Relaxed structures from a DFT study of Ruddlesden-Popper Sr2TiO4; (001) film at -2% biaxial strain

They can include metastable forms, forms that only their symmetry keeps from distorting, and reference structures, such as a clean host or a free molecule. Many lattices were held, and may come from another functional. Learned potentials proposed many of the starting structures, and made any amorphous part.

A crystal, started in the Ruddlesden–Popper n = 1 structure (Sr2TiO4), relaxed in r2SCAN+rVV10 while clamped as a (001) film:
{"group": "I4/mmm", "cell": {"a": 3.798, "c": 12.726}, "sites": [["O", "4c", 0, 0.5, 0], ["O", "4e", 0, 0, 0.1581], ["Sr", "4e", 0, 0, 0.3533], ["Ti", "2a", 0, 0, 0]]}
